Relaxed point defects in CoPAs (Pbca)

Each is one defect in a periodic cell, named by the atoms that it adds and removes. Nearby atoms may have rearranged, and its site needn't be the most stable one. Unless it was free, the lattice is the bulk crystal's, which may come from another functional.

Co in place of one As atom (As31Co33P32, charge +2, atomic moments summing to 2.1 μB), relaxed in r2SCAN:
96
Lattice="0 -11.3963 0 0 -5.6982 10.403 -11.3609 -5.6982 0" pbc="T T T"
P -9.304 -15.592 0.756
P -10.546 -12.753 0.768
P -4.881 -12.762 0.764
P -9.308 -9.913 0.771
P -3.633 -9.909 0.762
P -10.585 -7.055 0.808
P -4.886 -7.064 0.768
P -3.637 -4.214 0.766
Co -11.332 -16.38 1.106
Co -8.538 -13.58 1.114
Co -11.325 -10.739 1.127
Co -5.641 -10.737 1.124
Co -8.556 -7.884 1.128
Co -2.868 -7.885 1.118
Co -5.655 -5.037 1.116
Co -2.869 -2.191 1.115
As -6.359 -14.234 1.81
As -7.828 -11.386 1.823
As -2.156 -11.389 1.814
As -6.364 -8.541 1.816
As -0.683 -8.528 1.781
As -7.872 -5.695 1.833
As -2.165 -5.692 1.825
As -0.698 -2.86 1.789
Co -10.778 -16.99 3.422
As -9.194 -14.253 3.357
As -3.536 -14.247 3.367
As -10.674 -11.384 3.373
As -5.003 -11.385 3.367
As -9.205 -8.521 3.362
As -3.529 -8.541 3.362
As -5.011 -5.706 3.357
Co -0.044 -13.587 4.032
Co -8.449 -16.437 4.114
Co -5.713 -13.587 4.075
Co -8.492 -10.738 4.071
Co -2.805 -10.745 4.071
Co -5.704 -7.892 4.071
Co -0.026 -7.905 4.066
Co -2.816 -5.037 4.074
P -6.455 -15.6 4.444
P -7.727 -12.758 4.425
P -2.065 -12.786 4.437
P -6.477 -9.913 4.426
P -7.705 -7.081 4.435
P -2.05 -7.064 4.422
P -0.802 -4.208 4.416
P -0.867 -9.851 4.477
P -10.553 -18.549 5.914
P -9.278 -15.74 6.01
P -3.632 -15.746 5.978
P -10.554 -12.892 5.97
P -4.88 -12.891 5.976
P -9.309 -10.036 5.967
P -3.635 -10.049 5.982
P -4.877 -7.197 5.968
Co -8.527 -17.76 6.319
Co -11.312 -14.933 6.324
Co -5.643 -14.917 6.327
Co -8.544 -12.068 6.32
Co -2.863 -12.067 6.325
Co -11.324 -9.207 6.309
Co -5.648 -9.218 6.321
Co -2.86 -6.374 6.319
As -6.345 -17.119 7.034
As -2.151 -14.268 7.022
As -7.821 -14.246 7.039
As -6.357 -11.409 7.026
As -0.673 -11.421 7.037
As -7.831 -8.565 7.022
As -2.153 -8.564 7.028
As -0.67 -5.714 7.007
As -10.671 -19.94 8.569
As -9.197 -17.114 8.577
As -3.521 -17.11 8.574
As -10.67 -14.263 8.589
As -4.995 -14.26 8.573
As -9.197 -11.412 8.573
As -3.522 -11.419 8.577
As -4.993 -8.568 8.575
Co -8.486 -20.609 9.265
Co -5.701 -17.768 9.274
Co -8.49 -14.919 9.279
Co -2.805 -14.915 9.271
Co -5.707 -12.069 9.277
Co -0.023 -12.069 9.278
Co -2.804 -9.222 9.274
Co -0.025 -6.353 9.271
P -7.713 -18.586 9.621
P -6.472 -15.745 9.629
P -0.788 -15.728 9.599
P -7.725 -12.893 9.631
P -2.041 -12.891 9.626
P -6.476 -10.044 9.622
P -0.793 -10.049 9.624
P -2.043 -7.185 9.624

Co in place of one As atom (As31Co33P32, charge +4), loosely relaxed in r2SCAN:
96
Lattice="0 -11.3963 0 0 -5.6982 10.403 -11.3609 -5.6982 0" pbc="T T T"
P -9.321 -15.565 0.726
P -10.56 -12.752 0.77
P -4.874 -12.738 0.768
P -9.327 -9.919 0.77
P -3.627 -9.905 0.766
P -10.632 -7.037 0.751
P -4.885 -7.045 0.773
P -3.634 -4.192 0.773
Co -11.325 -16.35 1.08
Co -8.543 -13.567 1.117
Co -11.331 -10.735 1.122
Co -5.65 -10.718 1.13
Co -2.878 -7.874 1.118
Co -5.65 -5.019 1.117
Co -2.863 -2.166 1.124
Co -8.605 -7.845 1.178
As -6.348 -14.214 1.815
As -7.836 -11.389 1.823
As -2.132 -11.359 1.84
As -6.349 -8.536 1.84
As -0.681 -8.532 1.805
As -2.171 -5.683 1.824
As -7.871 -5.638 1.791
As -0.701 -2.875 1.811
Co -10.03 -17.935 2.823
As -3.53 -8.523 3.332
As -9.191 -14.266 3.354
As -3.51 -14.23 3.378
As -10.674 -11.406 3.374
As -4.991 -11.4 3.373
As -9.117 -8.648 3.416
As -5.001 -5.692 3.376
Co -0.02 -2.249 4.045
Co -8.458 -16.434 4.096
Co -5.705 -13.585 4.076
Co -8.477 -10.763 4.086
Co -2.796 -10.728 4.076
Co -5.712 -7.892 4.081
Co -0.029 -7.922 4.064
Co -2.816 -5.038 4.074
P -6.46 -15.602 4.443
P -7.726 -12.782 4.435
P -2.016 -12.764 4.44
P -2.066 -7.055 4.416
P -0.803 -4.238 4.433
P -6.454 -9.944 4.451
P -7.703 -7.07 4.496
P -1.018 -9.712 4.563
P -10.571 -18.56 5.908
P -9.292 -15.743 6.002
P -3.637 -15.741 5.975
P -10.557 -12.9 5.968
P -4.88 -12.894 5.978
P -9.318 -10.057 6.001
P -3.649 -10.055 6.002
P -4.89 -7.19 5.979
Co -8.549 -17.757 6.333
Co -11.326 -14.937 6.319
Co -5.651 -14.917 6.331
Co -8.548 -12.079 6.327
Co -2.864 -12.064 6.319
Co -11.329 -9.226 6.319
Co -5.658 -9.215 6.327
Co -2.865 -6.374 6.318
As -6.353 -17.105 7.038
As -7.832 -14.252 7.039
As -2.154 -14.265 7.021
As -6.364 -11.419 7.03
As -0.68 -11.422 7.018
As -7.841 -8.568 7.035
As -2.175 -8.547 7.037
As -0.68 -5.716 7.015
As -10.678 -19.94 8.553
As -9.204 -17.104 8.583
As -3.521 -17.092 8.564
As -10.689 -14.263 8.563
As -4.999 -14.239 8.576
As -9.197 -11.396 8.577
As -3.522 -11.406 8.579
As -4.991 -8.543 8.581
Co -8.478 -20.585 9.258
Co -5.703 -17.745 9.285
Co -8.498 -14.891 9.306
Co -2.813 -14.907 9.269
Co -5.711 -12.057 9.283
Co -0.031 -12.065 9.274
Co -2.799 -9.207 9.283
Co -0.025 -6.351 9.257
P -7.714 -18.573 9.628
P -6.476 -15.721 9.636
P -0.788 -15.718 9.602
P -7.733 -12.873 9.643
P -2.044 -12.888 9.623
P -6.465 -10.022 9.613
P -0.797 -10.049 9.619
P -2.053 -7.168 9.618

Co in place of one As atom (As31Co33P32, charge -2, atomic moments summing to 2 μB), loosely relaxed in r2SCAN:
96
Lattice="0 -11.3963 0 0 -5.6982 10.403 -11.3609 -5.6982 0" pbc="T T T"
P -9.327 -15.585 0.788
P -4.878 -12.752 0.769
P -10.568 -12.745 0.766
P -9.32 -9.887 0.778
P -3.619 -9.905 0.768
P -4.885 -7.055 0.772
P -3.63 -4.202 0.769
P -10.585 -6.972 0.875
Co -11.346 -16.348 1.064
Co -8.545 -13.562 1.123
Co -11.328 -10.723 1.121
Co -5.643 -10.726 1.122
Co -8.554 -7.862 1.136
Co -2.866 -7.873 1.117
Co -5.649 -5.027 1.124
Co -2.864 -2.18 1.121
As -6.362 -14.222 1.819
As -7.839 -11.369 1.827
As -2.106 -11.369 1.818
As -6.368 -8.527 1.821
As -0.678 -8.522 1.823
As -7.863 -5.667 1.841
As -2.154 -5.679 1.828
As -0.68 -2.822 1.837
Co -10.781 -17.168 3.384
As -9.222 -14.256 3.374
As -3.519 -14.237 3.381
As -10.678 -11.397 3.379
As -4.984 -11.387 3.368
As -3.504 -8.558 3.379
As -9.236 -8.511 3.372
As -5 -5.697 3.365
Co -8.47 -16.419 4.099
Co -5.712 -13.584 4.071
Co -2.779 -10.755 4.063
Co -8.489 -10.734 4.075
Co -5.708 -7.891 4.069
Co -0.022 -7.876 4.074
Co -2.821 -5.063 4.075
Co -0.074 -2.319 4.088
P -6.462 -15.607 4.432
P -7.737 -12.763 4.422
P -2.007 -12.776 4.417
P -0.653 -9.986 4.372
P -6.471 -9.917 4.421
P -7.727 -7.059 4.418
P -2.04 -7.082 4.434
P -0.808 -4.268 4.452
P -10.59 -18.543 5.849
P -3.611 -10.046 5.949
P -9.312 -15.731 5.976
P -3.628 -15.742 5.969
P -10.565 -12.893 5.969
P -4.878 -12.888 5.966
P -9.317 -10.042 5.975
P -4.887 -7.197 5.968
Co -8.55 -17.756 6.31
Co -11.315 -14.908 6.338
Co -5.644 -14.914 6.326
Co -8.543 -12.068 6.326
Co -2.858 -12.07 6.317
Co -11.327 -9.245 6.344
Co -5.645 -9.221 6.318
Co -2.875 -6.377 6.325
As -6.361 -17.116 7.023
As -7.839 -14.258 7.031
As -2.145 -14.264 7.018
As -6.359 -11.414 7.023
As -0.671 -11.41 7.008
As -7.845 -8.561 7.021
As -2.141 -8.572 7.016
As -0.683 -5.727 7.026
As -10.678 -19.958 8.553
As -9.209 -17.112 8.564
As -3.518 -17.113 8.573
As -10.68 -14.254 8.585
As -4.999 -14.258 8.575
As -9.214 -11.406 8.584
As -3.515 -11.416 8.565
As -4.995 -8.569 8.571
Co -8.486 -20.605 9.279
Co -5.709 -17.763 9.273
Co -8.493 -14.912 9.282
Co -2.817 -14.907 9.264
Co -5.714 -12.063 9.278
Co -0.028 -12.065 9.264
Co -2.808 -9.218 9.271
Co -0.037 -6.366 9.261
P -7.729 -18.581 9.625
P -6.474 -15.736 9.63
P -0.796 -15.726 9.601
P -7.737 -12.881 9.635
P -2.04 -12.889 9.623
P -6.476 -10.037 9.631
P -0.786 -10.033 9.628
P -2.036 -7.19 9.626

Co in place of one As atom (As31Co33P32, charge -4), loosely relaxed in r2SCAN:
96
Lattice="0 -11.3963 0 0 -5.6982 10.403 -11.3609 -5.6982 0" pbc="T T T"
P -9.336 -15.584 0.797
P -10.573 -12.744 0.755
P -4.883 -12.749 0.768
P -9.323 -9.885 0.78
P -3.615 -9.91 0.768
P -4.888 -7.052 0.772
P -3.628 -4.199 0.761
P -10.587 -6.948 0.936
Co -11.354 -16.329 1.092
Co -8.55 -13.559 1.125
Co -11.323 -10.73 1.127
Co -5.642 -10.724 1.128
Co -8.554 -7.858 1.14
Co -2.869 -7.872 1.115
Co -5.653 -5.022 1.121
Co -2.868 -2.176 1.117
As -6.367 -14.217 1.825
As -7.842 -11.368 1.828
As -2.096 -11.366 1.828
As -6.37 -8.523 1.823
As -0.676 -8.512 1.829
As -2.154 -5.677 1.826
As -0.692 -2.833 1.826
As -7.873 -5.658 1.854
As -9.225 -14.275 3.372
As -3.532 -14.245 3.375
As -10.679 -11.411 3.383
As -4.98 -11.383 3.373
As -3.508 -8.562 3.378
As -9.25 -8.504 3.365
As -4.995 -5.69 3.36
Co -10.82 -17.261 3.578
Co -0.123 -2.377 4.042
Co -8.449 -16.4 4.107
Co -5.711 -13.576 4.07
Co -2.774 -10.753 4.064
Co -8.488 -10.734 4.074
Co -5.713 -7.883 4.067
Co -0.021 -7.889 4.068
Co -2.815 -5.08 4.069
P -6.453 -15.603 4.434
P -7.743 -12.764 4.423
P -2.016 -12.785 4.396
P -0.631 -10.018 4.376
P -6.471 -9.91 4.422
P -2.039 -7.092 4.435
P -7.731 -7.046 4.415
P -0.806 -4.296 4.46
P -10.595 -18.39 5.666
P -3.605 -10.046 5.946
P -9.298 -15.721 5.971
P -3.617 -15.74 5.962
P -10.566 -12.897 5.966
P -4.878 -12.882 5.964
P -9.323 -10.033 5.971
P -4.889 -7.196 5.967
Co -8.541 -17.747 6.31
Co -11.309 -14.907 6.34
Co -5.627 -14.907 6.329
Co -8.546 -12.064 6.33
Co -2.854 -12.072 6.313
Co -11.329 -9.254 6.336
Co -5.644 -9.222 6.321
Co -2.872 -6.382 6.326
As -6.358 -17.107 7.024
As -7.83 -14.253 7.035
As -2.132 -14.266 7.013
As -6.363 -11.413 7.023
As -0.662 -11.415 7
As -7.853 -8.553 7.018
As -2.132 -8.574 7.012
As -0.674 -5.724 7.028
As -10.678 -19.959 8.528
As -9.213 -17.119 8.551
As -3.517 -17.116 8.573
As -10.682 -14.257 8.591
As -4.993 -14.263 8.578
As -9.217 -11.407 8.589
As -3.51 -11.419 8.559
As -4.994 -8.571 8.569
Co -8.489 -20.606 9.281
Co -5.711 -17.763 9.27
Co -8.493 -14.914 9.284
Co -2.808 -14.912 9.265
Co -5.715 -12.063 9.276
Co -0.027 -12.077 9.25
Co -2.803 -9.223 9.259
Co -0.038 -6.369 9.27
P -7.735 -18.582 9.625
P -6.472 -15.737 9.635
P -0.776 -15.728 9.614
P -7.74 -12.881 9.641
P -2.036 -12.894 9.621
P -6.479 -10.036 9.629
P -0.774 -10.032 9.634
P -2.034 -7.192 9.628

Co in place of one As atom (As31Co33P32, charge +1, atomic moments summing to 1.1 μB), loosely relaxed in r2SCAN:
96
Lattice="0 -11.3963 0 0 -5.6982 10.403 -11.3609 -5.6982 0" pbc="T T T"
P -9.305 -15.596 0.772
P -10.554 -12.753 0.762
P -4.884 -12.759 0.761
P -9.312 -9.907 0.77
P -3.63 -9.909 0.768
P -4.887 -7.061 0.77
P -10.586 -7.038 0.826
P -3.636 -4.213 0.764
Co -11.334 -16.383 1.135
Co -8.54 -13.577 1.115
Co -11.328 -10.736 1.122
Co -5.643 -10.733 1.122
Co -8.557 -7.878 1.128
Co -2.871 -7.882 1.119
Co -5.653 -5.035 1.12
Co -2.873 -2.188 1.115
As -6.359 -14.231 1.814
As -7.832 -11.383 1.822
As -2.147 -11.39 1.82
As -6.366 -8.538 1.816
As -0.689 -8.517 1.796
As -7.863 -5.689 1.832
As -2.164 -5.689 1.826
As -0.699 -2.858 1.792
As -9.207 -14.247 3.36
As -3.539 -14.249 3.368
As -10.673 -11.381 3.372
As -4.999 -11.382 3.365
As -3.515 -8.551 3.375
As -9.208 -8.517 3.36
As -5.008 -5.707 3.361
Co -10.723 -17.042 3.495
Co -0.061 -13.61 4.035
Co -8.451 -16.427 4.1
Co -5.714 -13.579 4.073
Co -2.792 -10.76 4.063
Co -8.491 -10.735 4.071
Co -5.703 -7.894 4.068
Co -0.026 -7.882 4.063
Co -2.822 -5.041 4.075
P -6.449 -15.6 4.442
P -7.73 -12.757 4.426
P -2.061 -12.792 4.434
P -6.472 -9.915 4.425
P -0.758 -9.922 4.402
P -7.711 -7.077 4.43
P -2.045 -7.067 4.431
P -0.807 -4.224 4.42
P -10.569 -18.547 5.897
P -9.291 -15.737 5.997
P -3.633 -15.743 5.977
P -10.563 -12.889 5.967
P -4.883 -12.887 5.973
P -9.313 -10.034 5.967
P -3.621 -10.045 5.964
P -4.879 -7.197 5.968
Co -8.54 -17.761 6.314
Co -11.312 -14.923 6.322
Co -5.644 -14.912 6.331
Co -8.549 -12.064 6.321
Co -2.863 -12.068 6.322
Co -11.33 -9.21 6.314
Co -5.643 -9.221 6.318
Co -2.867 -6.37 6.324
As -6.352 -17.117 7.024
As -2.153 -14.266 7.024
As -7.826 -14.247 7.031
As -6.36 -11.408 7.024
As -0.677 -11.406 7.026
As -7.832 -8.565 7.022
As -2.145 -8.566 7.017
As -0.675 -5.714 7.016
As -10.676 -19.949 8.57
As -9.201 -17.112 8.572
As -3.522 -17.112 8.574
As -10.674 -14.258 8.583
As -4.995 -14.259 8.575
As -9.204 -11.412 8.577
As -3.522 -11.417 8.57
As -4.995 -8.567 8.571
Co -8.488 -20.612 9.271
Co -5.706 -17.764 9.271
Co -8.492 -14.913 9.277
Co -2.806 -14.916 9.276
Co -5.71 -12.068 9.276
Co -0.028 -12.066 9.271
Co -2.807 -9.221 9.27
Co -0.029 -6.356 9.282
P -7.72 -18.586 9.62
P -6.474 -15.741 9.627
P -0.787 -15.731 9.619
P -7.729 -12.887 9.632
P -2.043 -12.889 9.627
P -6.474 -10.042 9.625
P -0.794 -10.045 9.62
P -2.045 -7.188 9.624

Co in place of one As atom (As31Co33P32, charge +3, atomic moments summing to 2.9 μB), loosely relaxed in r2SCAN:
96
Lattice="0 -11.3963 0 0 -5.6982 10.403 -11.3609 -5.6982 0" pbc="T T T"
P -9.326 -15.566 0.743
P -10.633 -7.067 0.744
P -10.557 -12.751 0.77
P -4.878 -12.748 0.767
P -9.318 -9.908 0.775
P -3.627 -9.91 0.766
P -4.886 -7.057 0.767
P -3.637 -4.203 0.769
Co -11.341 -16.371 1.072
Co -8.54 -13.569 1.119
Co -11.33 -10.733 1.125
Co -5.642 -10.726 1.128
Co -8.581 -7.856 1.148
Co -2.871 -7.882 1.118
Co -5.648 -5.026 1.117
Co -2.872 -2.179 1.121
As -6.351 -14.218 1.817
As -7.831 -11.381 1.828
As -2.135 -11.379 1.823
As -6.365 -8.53 1.827
As -0.68 -8.535 1.799
As -2.171 -5.687 1.826
As -7.863 -5.643 1.81
As -0.717 -2.857 1.808
Co -10.065 -17.778 2.866
As -3.535 -8.528 3.344
As -9.199 -14.257 3.361
As -3.528 -14.237 3.377
As -10.679 -11.396 3.376
As -4.989 -11.387 3.37
As -9.16 -8.584 3.391
As -5.005 -5.7 3.368
Co -8.44 -16.424 4.133
Co -5.71 -13.577 4.076
Co -0.04 -13.628 4.058
Co -8.486 -10.748 4.078
Co -2.782 -10.74 4.076
Co -5.707 -7.892 4.076
Co -0.033 -7.912 4.062
Co -2.821 -5.034 4.076
P -6.442 -15.594 4.446
P -7.731 -12.768 4.429
P -2.038 -12.781 4.445
P -6.461 -9.929 4.438
P -2.065 -7.055 4.416
P -0.808 -4.228 4.433
P -7.7 -7.077 4.478
P -1.003 -9.719 4.556
P -10.558 -18.558 5.921
P -9.287 -15.74 6.019
P -3.636 -15.743 5.979
P -10.559 -12.893 5.965
P -4.881 -12.89 5.979
P -3.643 -10.062 5.999
P -9.317 -10.05 5.994
P -4.884 -7.195 5.974
Co -8.534 -17.758 6.338
Co -11.324 -14.932 6.319
Co -5.647 -14.914 6.334
Co -8.548 -12.073 6.323
Co -2.862 -12.07 6.325
Co -11.328 -9.223 6.323
Co -5.649 -9.222 6.324
Co -2.865 -6.375 6.318
As -6.347 -17.112 7.038
As -2.153 -14.268 7.025
As -7.826 -14.247 7.043
As -6.363 -11.415 7.031
As -0.677 -11.422 7.025
As -7.83 -8.571 7.032
As -2.173 -8.555 7.035
As -0.68 -5.723 7.009
As -10.67 -19.94 8.559
As -9.199 -17.107 8.588
As -3.518 -17.105 8.571
As -10.681 -14.267 8.566
As -4.993 -14.252 8.578
As -9.2 -11.395 8.582
As -3.521 -11.417 8.579
As -4.991 -8.552 8.577
Co -0.037 -6.356 9.249
Co -8.48 -20.596 9.265
Co -5.703 -17.752 9.28
Co -8.493 -14.902 9.291
Co -2.807 -14.91 9.272
Co -5.708 -12.059 9.279
Co -0.027 -12.068 9.276
Co -2.807 -9.22 9.276
P -7.712 -18.576 9.628
P -6.476 -15.73 9.635
P -0.787 -15.723 9.586
P -7.728 -12.877 9.636
P -2.04 -12.891 9.627
P -0.796 -10.05 9.619
P -6.466 -10.03 9.616
P -2.052 -7.185 9.62

Co in place of one As atom (As31Co33P32, charge -1, atomic moments summing to 1.1 μB), loosely relaxed in r2SCAN:
96
Lattice="0 -11.3963 0 0 -5.6982 10.403 -11.3609 -5.6982 0" pbc="T T T"
P -9.318 -15.588 0.785
P -4.877 -12.752 0.767
P -10.563 -12.743 0.769
P -9.317 -9.891 0.777
P -3.623 -9.902 0.767
P -4.886 -7.056 0.771
P -10.58 -6.987 0.841
P -3.63 -4.204 0.767
Co -11.333 -16.359 1.082
Co -8.543 -13.564 1.122
Co -11.328 -10.717 1.127
Co -5.644 -10.728 1.122
Co -8.555 -7.864 1.133
Co -2.868 -7.872 1.116
Co -5.648 -5.029 1.122
Co -2.862 -2.18 1.118
As -6.359 -14.224 1.816
As -7.836 -11.373 1.826
As -2.118 -11.37 1.814
As -6.368 -8.53 1.821
As -0.684 -8.517 1.812
As -7.858 -5.674 1.836
As -2.156 -5.679 1.828
As -0.68 -2.813 1.837
Co -10.798 -17.124 3.386
As -9.215 -14.259 3.366
As -3.524 -14.244 3.377
As -10.677 -11.395 3.382
As -4.993 -11.387 3.368
As -3.512 -8.558 3.375
As -9.23 -8.515 3.373
As -5.006 -5.7 3.365
Co -8.468 -16.429 4.098
Co -5.714 -13.584 4.071
Co -2.79 -10.76 4.058
Co -8.491 -10.736 4.074
Co -5.707 -7.893 4.07
Co -0.025 -7.895 4.062
Co -2.82 -5.058 4.074
Co -0.071 -2.282 4.098
P -6.464 -15.605 4.438
P -7.737 -12.764 4.422
P -2.027 -12.786 4.43
P -0.704 -9.986 4.368
P -6.474 -9.917 4.423
P -7.723 -7.07 4.425
P -2.042 -7.083 4.432
P -0.803 -4.254 4.452
P -10.579 -18.536 5.873
P -9.297 -15.737 5.984
P -3.628 -15.744 5.972
P -10.567 -12.901 5.962
P -4.881 -12.889 5.969
P -9.316 -10.042 5.976
P -3.617 -10.048 5.952
P -4.882 -7.199 5.968
Co -8.54 -17.758 6.317
Co -11.313 -14.93 6.318
Co -5.644 -14.915 6.327
Co -8.546 -12.07 6.323
Co -2.863 -12.07 6.32
Co -11.324 -9.237 6.345
Co -5.644 -9.222 6.318
Co -2.87 -6.377 6.322
As -6.355 -17.117 7.025
As -7.833 -14.254 7.032
As -2.146 -14.265 7.022
As -6.361 -11.412 7.023
As -0.673 -11.409 7.016
As -7.84 -8.563 7.024
As -2.142 -8.575 7.011
As -0.68 -5.726 7.022
As -10.673 -19.953 8.559
As -9.203 -17.112 8.57
As -3.519 -17.111 8.572
As -10.679 -14.254 8.574
As -4.998 -14.258 8.575
As -9.208 -11.404 8.581
As -3.518 -11.414 8.568
As -4.993 -8.567 8.571
Co -8.484 -20.606 9.279
Co -5.706 -17.762 9.273
Co -8.494 -14.91 9.281
Co -2.814 -14.907 9.267
Co -5.712 -12.064 9.276
Co -0.026 -12.061 9.272
Co -2.805 -9.215 9.27
Co -0.032 -6.36 9.266
P -7.723 -18.582 9.627
P -6.475 -15.737 9.63
P -0.794 -15.723 9.605
P -7.734 -12.881 9.634
P -2.041 -12.886 9.625
P -6.474 -10.037 9.629
P -0.789 -10.036 9.627
P -2.037 -7.185 9.623

Co in place of one As atom (As31Co33P32, charge -3, atomic moments summing to 3 μB), loosely relaxed in r2SCAN:
96
Lattice="0 -11.3963 0 0 -5.6982 10.403 -11.3609 -5.6982 0" pbc="T T T"
P -9.334 -15.587 0.788
P -4.882 -12.751 0.773
P -10.571 -12.745 0.77
P -9.323 -9.887 0.779
P -3.625 -9.905 0.769
P -4.891 -7.053 0.773
P -3.631 -4.202 0.766
P -10.589 -6.96 0.888
Co -11.358 -16.34 1.058
Co -8.549 -13.563 1.125
Co -11.331 -10.722 1.121
Co -5.651 -10.726 1.122
Co -8.559 -7.864 1.138
Co -2.87 -7.871 1.117
Co -5.652 -5.026 1.122
Co -2.865 -2.179 1.122
As -6.365 -14.223 1.827
As -7.845 -11.371 1.829
As -2.113 -11.364 1.823
As -6.37 -8.525 1.825
As -0.684 -8.522 1.825
As -7.875 -5.667 1.845
As -2.156 -5.676 1.826
As -0.679 -2.818 1.84
Co -10.712 -17.166 3.373
As -9.229 -14.277 3.372
As -3.514 -14.232 3.381
As -10.674 -11.401 3.377
As -4.991 -11.383 3.37
As -3.507 -8.554 3.382
As -9.23 -8.502 3.379
As -4.989 -5.689 3.366
Co -8.427 -16.42 4.099
Co -5.702 -13.579 4.071
Co -8.488 -10.739 4.076
Co -2.8 -10.748 4.064
Co -5.705 -7.887 4.073
Co -0.029 -7.876 4.07
Co -2.812 -5.06 4.071
Co -0.071 -2.317 4.09
P -0.669 -10.002 4.341
P -6.443 -15.604 4.437
P -7.739 -12.773 4.418
P -2.005 -12.764 4.411
P -6.474 -9.913 4.423
P -2.039 -7.083 4.435
P -7.719 -7.049 4.43
P -0.8 -4.266 4.45
P -10.587 -18.545 5.85
P -3.614 -10.042 5.947
P -9.303 -15.744 5.955
P -3.621 -15.74 5.966
P -10.566 -12.902 5.963
P -4.877 -12.884 5.964
P -9.314 -10.048 5.974
P -4.888 -7.195 5.972
Co -8.555 -17.772 6.328
Co -11.311 -14.916 6.328
Co -5.63 -14.906 6.332
Co -8.545 -12.075 6.326
Co -2.858 -12.069 6.317
Co -11.324 -9.247 6.344
Co -5.646 -9.222 6.321
Co -2.874 -6.377 6.326
As -6.365 -17.11 7.025
As -7.837 -14.27 7.03
As -2.143 -14.263 7.016
As -6.362 -11.418 7.022
As -0.669 -11.41 7
As -7.845 -8.566 7.025
As -2.139 -8.575 7.009
As -0.68 -5.732 7.023
As -10.68 -19.96 8.552
As -9.211 -17.115 8.567
As -3.52 -17.113 8.572
As -10.68 -14.257 8.579
As -5.002 -14.258 8.579
As -9.215 -11.408 8.584
As -3.517 -11.416 8.565
As -4.997 -8.569 8.572
Co -8.49 -20.605 9.281
Co -5.711 -17.762 9.274
Co -8.496 -14.912 9.282
Co -2.82 -14.906 9.264
Co -5.718 -12.061 9.277
Co -0.03 -12.066 9.266
Co -2.807 -9.218 9.269
Co -0.038 -6.369 9.26
P -7.733 -18.581 9.629
P -6.477 -15.733 9.631
P -0.798 -15.727 9.595
P -7.742 -12.879 9.641
P -2.043 -12.889 9.624
P -6.481 -10.036 9.632
P -0.785 -10.032 9.627
P -2.037 -7.19 9.627

Co in place of one P atom (As32Co33P31, charge +2, atomic moments summing to 2.1 μB), loosely relaxed in r2SCAN:
96
Lattice="0 -11.3963 0 0 -5.6982 10.403 -11.3609 -5.6982 0" pbc="T T T"
P -9.313 -15.603 0.778
P -10.564 -12.751 0.781
P -4.882 -12.757 0.77
P -9.298 -9.911 0.791
P -3.636 -9.905 0.775
P -10.558 -7.054 0.764
P -4.879 -7.057 0.775
P -3.637 -4.209 0.773
Co -11.328 -16.433 1.12
Co -8.553 -13.58 1.128
Co -11.322 -10.721 1.123
Co -5.647 -10.732 1.124
Co -8.542 -7.88 1.121
Co -2.865 -7.88 1.13
Co -5.649 -5.033 1.123
Co -2.866 -2.183 1.114
As -6.362 -14.234 1.818
As -7.828 -11.39 1.828
As -2.16 -11.384 1.819
As -6.356 -8.536 1.826
As -0.683 -8.532 1.842
As -7.834 -5.682 1.826
As -2.157 -5.685 1.824
As -0.678 -2.831 1.814
As -10.676 -17.078 3.377
As -9.204 -14.222 3.415
As -3.522 -14.234 3.361
As -10.692 -11.399 3.394
As -4.997 -11.386 3.366
As -9.202 -8.531 3.369
As -3.512 -8.523 3.376
As -4.997 -5.685 3.371
Co -8.49 -16.427 4.074
Co -5.7 -13.583 4.06
Co -0.03 -13.574 4.065
Co -8.489 -10.736 4.076
Co -2.815 -10.727 4.071
Co -5.708 -7.877 4.076
Co -0.027 -7.864 4.118
Co -2.813 -5.028 4.072
P -6.473 -15.607 4.42
P -7.696 -12.752 4.408
P -2.05 -12.75 4.412
P -6.474 -9.898 4.419
P -0.8 -9.913 4.431
P -7.726 -7.053 4.426
P -2.031 -7.048 4.445
P -0.803 -4.198 4.408
P -4.878 -12.905 5.947
P -9.316 -10.024 5.944
P -10.561 -18.579 5.963
P -9.319 -15.72 5.954
P -3.649 -15.729 5.962
P -3.645 -10.028 5.958
P -4.902 -7.179 5.975
Co -8.555 -17.757 6.325
Co -11.359 -14.985 6.343
Co -5.651 -14.909 6.316
Co -2.885 -12.06 6.316
Co -8.46 -12.019 6.315
Co -11.34 -9.199 6.316
Co -5.658 -9.207 6.321
Co -2.898 -6.354 6.324
Co -10.571 -12.864 6.713
As -6.373 -17.102 7.027
As -7.848 -14.255 7.021
As -2.177 -14.242 7.024
As -0.703 -11.453 7.022
As -6.302 -11.396 7.042
As -7.841 -8.553 7.021
As -2.174 -8.564 7.02
As -0.804 -5.58 7.043
As -10.673 -19.956 8.573
As -9.199 -17.12 8.571
As -3.536 -17.111 8.578
As -5 -14.268 8.575
As -9.161 -11.415 8.561
As -3.527 -11.416 8.58
As -5.004 -8.565 8.577
As -10.64 -14.299 8.651
Co -0.017 -6.386 9.227
Co -8.494 -20.62 9.274
Co -5.714 -17.769 9.279
Co -8.482 -14.933 9.29
Co -2.812 -14.916 9.277
Co -5.71 -12.072 9.28
Co -0.036 -12.069 9.274
Co -2.816 -9.223 9.273
P -7.725 -18.595 9.635
P -6.472 -15.745 9.632
P -0.794 -15.735 9.621
P -7.711 -12.909 9.632
P -2.049 -12.896 9.637
P -0.831 -10.072 9.638
P -6.473 -10.039 9.638
P -2.054 -7.198 9.62
